Relaxed point defects in TiTaC2 (R-3m)

Each is one defect in a periodic cell, named by the atoms that it adds and removes. Nearby atoms may have rearranged, and its site needn't be the most stable one. Unless it was free, the lattice is the bulk crystal's, which may come from another functional.

Sb in place of one C atom (C29SbTa15Ti15), relaxed in r2SCAN:
60
Lattice="4.6713 -6.293 -5.0697 3.1142 -7.192 5.0697 -7.7855 -0.899 -5.0697" pbc="T T T"
Ta -1.418 -8.16 -7.757
Ta -3.101 -5.243 -7.767
C -1.562 -9.904 -6.329
C 0.017 -7.18 -6.339
C -4.667 -4.481 -6.308
Sb -3.113 -7.189 -6.113
Ti 0.001 -8.988 -5.074
Ti 1.594 -6.286 -5.112
Ti -3.107 -3.592 -5.062
Ti -1.284 -6.134 -4.947
C -0.005 -10.737 -3.866
C 1.51 -8.11 -3.864
C -4.622 -2.72 -3.864
C 1.566 -13.481 -3.846
C 3.103 -10.786 -3.829
C -1.549 -8.094 -3.81
C 4.667 -8.09 -3.838
C -3.105 -5.382 -3.811
C 0.067 -5.362 -3.76
C 3.119 -5.395 -3.837
C -1.552 -2.701 -3.818
Ta 2.99 -7.276 -2.696
Ta 3.13 -12.583 -2.547
Ta -1.562 -9.882 -2.508
Ta 1.568 -9.895 -2.529
Ta 4.654 -9.895 -2.532
Ta -3.117 -7.192 -2.549
Ta -0.009 -7.188 -2.5
Ta -4.662 -4.498 -2.513
Ta -1.56 -4.479 -2.506
Ta 1.561 -4.498 -2.507
Ta -3.095 -1.793 -2.535
C 1.576 -11.679 -1.263
C 4.674 -11.69 -1.254
C -3.114 -8.984 -1.263
C 0.001 -8.991 -1.256
C -4.668 -6.295 -1.266
C -1.565 -6.296 -1.257
C -3.116 -3.595 -1.259
C -1.555 -0.899 -1.257
C 3.096 -9 -1.245
C 1.541 -6.304 -1.233
C -0.009 -3.591 -1.242
Ti 3.115 -10.79 0
Ti 6.236 -10.822 -0.034
Ti -1.54 -8.074 -0.015
Ti 1.55 -8.091 0.008
Ti -3.087 -5.388 -0.025
Ti -0.047 -5.392 0.01
Ti -1.556 -2.717 -0.029
Ti 1.521 -2.677 -0.023
Ti 4.662 -8.403 0.123
Ti 2.838 -5.249 0.127
C 0 -7.196 1.243
C 4.676 -9.963 1.311
C 3.099 -7.203 1.262
C 1.487 -4.455 1.302
Ta 1.54 -6.304 2.539
Ta 3.089 -8.993 2.552
Ti 3.113 -7.19 5.042
